Relaxed structures from a DFT study of CH3C(N)NCHO adsorbed on Cu(111)

They can include metastable forms and reference structures, such as a clean host or a free molecule. Learned potentials proposed many of the starting structures, and made any amorphous part.

A slab (C3Cu64H4N2O), relaxed in rev-vdW-DF2 with the first 32 atoms held:
74
Lattice="10.2041 0 0 -5.102 8.837 0 0 0 22.5" pbc="T T F"
Cu 1.276 0.736 6
Cu 3.826 0.736 6
Cu 6.378 0.736 6
Cu 8.929 0.736 6
Cu 0 2.946 6
Cu 2.551 2.946 6
Cu 5.102 2.946 6
Cu 7.653 2.946 6
Cu -1.276 5.155 6
Cu 1.275 5.155 6
Cu 3.826 5.155 6
Cu 6.378 5.155 6
Cu -2.551 7.364 6
Cu 0 7.364 6
Cu 2.551 7.364 6
Cu 5.102 7.364 6
Cu 0 0 8.083
Cu 2.551 0 8.083
Cu 5.102 0 8.083
Cu 7.653 0 8.083
Cu -1.276 2.209 8.083
Cu 1.275 2.209 8.083
Cu 3.826 2.209 8.083
Cu 6.378 2.209 8.083
Cu -2.551 4.418 8.083
Cu 0 4.418 8.083
Cu 2.551 4.418 8.083
Cu 5.102 4.418 8.083
Cu -3.827 6.628 8.083
Cu -1.276 6.628 8.083
Cu 1.276 6.628 8.083
Cu 3.826 6.628 8.083
Cu 2.513 1.474 10.145
Cu 5.082 1.484 10.137
Cu 7.629 1.487 10.145
Cu -1.295 3.692 10.149
Cu 1.25 3.698 10.136
Cu 3.801 3.696 10.127
Cu 6.355 3.713 10.128
Cu -2.583 5.925 10.133
Cu 5.085 5.928 10.127
Cu -1.303 8.111 10.133
Cu -0.02 1.478 10.17
Cu -0.009 5.894 10.159
Cu 2.514 5.917 10.181
Cu 1.268 8.1 10.193
Cu 3.773 8.096 10.195
Cu -3.863 8.166 10.205
Cu 2.617 2.955 12.125
Cu 3.864 5.181 12.137
Cu 3.83 0.734 12.177
Cu 8.854 0.733 12.19
Cu 6.343 0.761 12.215
Cu -0.117 2.991 12.2
Cu 5.108 2.961 12.182
Cu 7.6 2.971 12.194
Cu -1.357 5.203 12.187
Cu 1.215 5.172 12.218
Cu 6.352 5.186 12.205
Cu -2.595 7.407 12.218
Cu -0.067 7.389 12.194
Cu 5.083 7.399 12.215
Cu 2.503 7.358 12.413
Cu 1.243 0.764 12.462
N 1.201 2.467 13.54
N 1.653 4.681 14.103
C 1.657 3.321 14.427
O 2.366 6.822 14.456
C 2.131 5.661 14.883
C 2.224 2.855 15.741
H 2.188 1.762 15.782
H 3.266 3.19 15.86
H 2.326 5.455 15.952
H 1.642 3.264 16.582

A slab (C3Cu64H4N2O), relaxed in rev-vdW-DF2 with the first 32 atoms held:
74
Lattice="10.2041 0 0 -5.102 8.837 0 0 0 22.5" pbc="T T F"
Cu 1.276 0.736 6
Cu 3.826 0.736 6
Cu 6.378 0.736 6
Cu 8.929 0.736 6
Cu 0 2.946 6
Cu 2.551 2.946 6
Cu 5.102 2.946 6
Cu 7.653 2.946 6
Cu -1.276 5.155 6
Cu 1.275 5.155 6
Cu 3.826 5.155 6
Cu 6.378 5.155 6
Cu -2.551 7.364 6
Cu 0 7.364 6
Cu 2.551 7.364 6
Cu 5.102 7.364 6
Cu 0 0 8.083
Cu 2.551 0 8.083
Cu 5.102 0 8.083
Cu 7.653 0 8.083
Cu -1.276 2.209 8.083
Cu 1.275 2.209 8.083
Cu 3.826 2.209 8.083
Cu 6.378 2.209 8.083
Cu -2.551 4.418 8.083
Cu 0 4.418 8.083
Cu 2.551 4.418 8.083
Cu 5.102 4.418 8.083
Cu -3.827 6.628 8.083
Cu -1.276 6.628 8.083
Cu 1.276 6.628 8.083
Cu 3.826 6.628 8.083
Cu -0.028 1.482 10.143
Cu 2.528 1.494 10.149
Cu 5.089 1.487 10.137
Cu -1.307 3.701 10.13
Cu 1.254 3.693 10.137
Cu 6.343 3.697 10.134
Cu -2.597 5.906 10.127
Cu -0.03 5.916 10.131
Cu -3.854 8.118 10.147
Cu -1.303 8.113 10.14
Cu 1.256 8.114 10.146
Cu 7.663 1.476 10.198
Cu 3.78 3.703 10.191
Cu 2.55 5.903 10.175
Cu 5.043 5.887 10.18
Cu 3.81 8.145 10.199
Cu -0.11 3.025 12.138
Cu 1.213 5.22 12.139
Cu 1.273 0.692 12.191
Cu 3.834 0.729 12.181
Cu 6.369 0.749 12.223
Cu 2.523 2.939 12.22
Cu 5.092 2.936 12.186
Cu 7.58 2.99 12.196
Cu -1.333 5.203 12.181
Cu 6.345 5.169 12.204
Cu 5.067 7.333 12.196
Cu -2.575 7.369 12.193
Cu -0.03 7.389 12.21
Cu 2.525 7.407 12.211
Cu 3.78 5.149 12.404
Cu 8.905 0.762 12.475
N 0.208 1.569 13.57
N 1.902 3.077 14.107
C 0.729 2.393 14.447
O 3.4 4.768 14.446
C 2.518 3.981 14.881
H -0.863 2.064 15.828
C 0.06 2.649 15.771
H -0.179 3.718 15.891
H 2.252 4.045 15.952
H 0.72 2.359 16.604

A slab (C3Cu64H4N2O), relaxed in rev-vdW-DF2 with the first 32 atoms held:
74
Lattice="10.2041 0 0 -5.102 8.837 0 0 0 22.5" pbc="T T F"
Cu 1.276 0.736 6
Cu 3.826 0.736 6
Cu 6.378 0.736 6
Cu 8.929 0.736 6
Cu 0 2.946 6
Cu 2.551 2.946 6
Cu 5.102 2.946 6
Cu 7.653 2.946 6
Cu -1.276 5.155 6
Cu 1.275 5.155 6
Cu 3.826 5.155 6
Cu 6.378 5.155 6
Cu -2.551 7.364 6
Cu 0 7.364 6
Cu 2.551 7.364 6
Cu 5.102 7.364 6
Cu 0 0 8.083
Cu 2.551 0 8.083
Cu 5.102 0 8.083
Cu 7.653 0 8.083
Cu -1.276 2.209 8.083
Cu 1.275 2.209 8.083
Cu 3.826 2.209 8.083
Cu 6.378 2.209 8.083
Cu -2.551 4.418 8.083
Cu 0 4.418 8.083
Cu 2.551 4.418 8.083
Cu 5.102 4.418 8.083
Cu -3.827 6.628 8.083
Cu -1.276 6.628 8.083
Cu 1.276 6.628 8.083
Cu 3.826 6.628 8.083
Cu 5.077 1.496 10.141
Cu 7.63 1.495 10.138
Cu -1.307 3.698 10.133
Cu -0.035 5.898 10.132
Cu 2.518 5.902 10.14
Cu 5.081 5.905 10.139
Cu 1.242 8.116 10.138
Cu 3.797 8.119 10.142
Cu -0.003 1.476 10.18
Cu 2.523 1.481 10.171
Cu 1.266 3.686 10.168
Cu 3.803 3.685 10.152
Cu 6.325 3.686 10.178
Cu -2.579 5.923 10.158
Cu -3.845 8.123 10.18
Cu -1.315 8.12 10.169
Cu 3.854 0.678 12.184
Cu 6.39 0.736 12.178
Cu 8.882 0.76 12.205
Cu -0.059 2.981 12.207
Cu 2.479 3.015 12.245
Cu 7.624 2.966 12.203
Cu -1.311 5.165 12.211
Cu 1.225 5.182 12.204
Cu 3.784 5.207 12.174
Cu 6.344 5.175 12.191
Cu -0.009 7.348 12.187
Cu 2.508 7.378 12.213
Cu 5.02 7.359 12.175
Cu 1.206 0.774 12.284
Cu 5.1 3.026 12.322
Cu -2.591 7.334 12.267
N 3.787 2.117 13.463
O -3.26 8.534 13.939
C 3.414 2.099 14.735
H 3.619 4.238 14.95
C -2.502 8.702 14.986
N 3.161 0.957 15.415
C 3.377 3.358 15.559
H -2.368 7.805 15.612
H 2.378 3.481 16.005
H 4.093 3.272 16.39

A slab (C3Cu64H4N2O), relaxed in rev-vdW-DF2 with the first 32 atoms held:
74
Lattice="10.2041 0 0 -5.102 8.837 0 0 0 22.5" pbc="T T F"
Cu 1.276 0.736 6
Cu 3.826 0.736 6
Cu 6.378 0.736 6
Cu 8.929 0.736 6
Cu 0 2.946 6
Cu 2.551 2.946 6
Cu 5.102 2.946 6
Cu 7.653 2.946 6
Cu -1.276 5.155 6
Cu 1.275 5.155 6
Cu 3.826 5.155 6
Cu 6.378 5.155 6
Cu -2.551 7.364 6
Cu 0 7.364 6
Cu 2.551 7.364 6
Cu 5.102 7.364 6
Cu 0 0 8.083
Cu 2.551 0 8.083
Cu 5.102 0 8.083
Cu 7.653 0 8.083
Cu -1.276 2.209 8.083
Cu 1.275 2.209 8.083
Cu 3.826 2.209 8.083
Cu 6.378 2.209 8.083
Cu -2.551 4.418 8.083
Cu 0 4.418 8.083
Cu 2.551 4.418 8.083
Cu 5.102 4.418 8.083
Cu -3.827 6.628 8.083
Cu -1.276 6.628 8.083
Cu 1.276 6.628 8.083
Cu 3.826 6.628 8.083
Cu 2.531 1.493 10.134
Cu 5.089 1.496 10.146
Cu 6.344 3.694 10.145
Cu -2.572 5.899 10.142
Cu -0.015 5.904 10.129
Cu 2.528 5.904 10.133
Cu 5.071 5.908 10.137
Cu -3.853 8.111 10.145
Cu -1.296 8.111 10.143
Cu -0.035 1.491 10.175
Cu 7.637 1.49 10.166
Cu -1.302 3.692 10.17
Cu 1.236 3.692 10.162
Cu 3.829 3.686 10.181
Cu 1.248 8.128 10.163
Cu 3.799 8.14 10.179
Cu 1.293 0.728 12.174
Cu 3.777 0.728 12.175
Cu 6.32 0.684 12.228
Cu 2.52 2.965 12.196
Cu 7.645 3.071 12.185
Cu -1.287 5.215 12.19
Cu 1.253 5.18 12.207
Cu 3.792 5.176 12.208
Cu 6.341 5.227 12.178
Cu -2.574 7.379 12.216
Cu -0.034 7.364 12.197
Cu 2.522 7.354 12.203
Cu 5.074 7.372 12.206
Cu 8.901 0.71 12.279
Cu 0.012 2.988 12.265
Cu 5.01 2.962 12.329
N 6.452 2.242 13.457
O -0.689 1.823 13.926
C 6.667 1.929 14.727
H 4.757 0.945 14.939
C -1.214 2.401 14.97
N 7.767 2.326 15.406
C 5.631 1.208 15.546
H -0.509 2.984 15.585
H 6.067 0.295 15.981
H 5.322 1.848 16.387
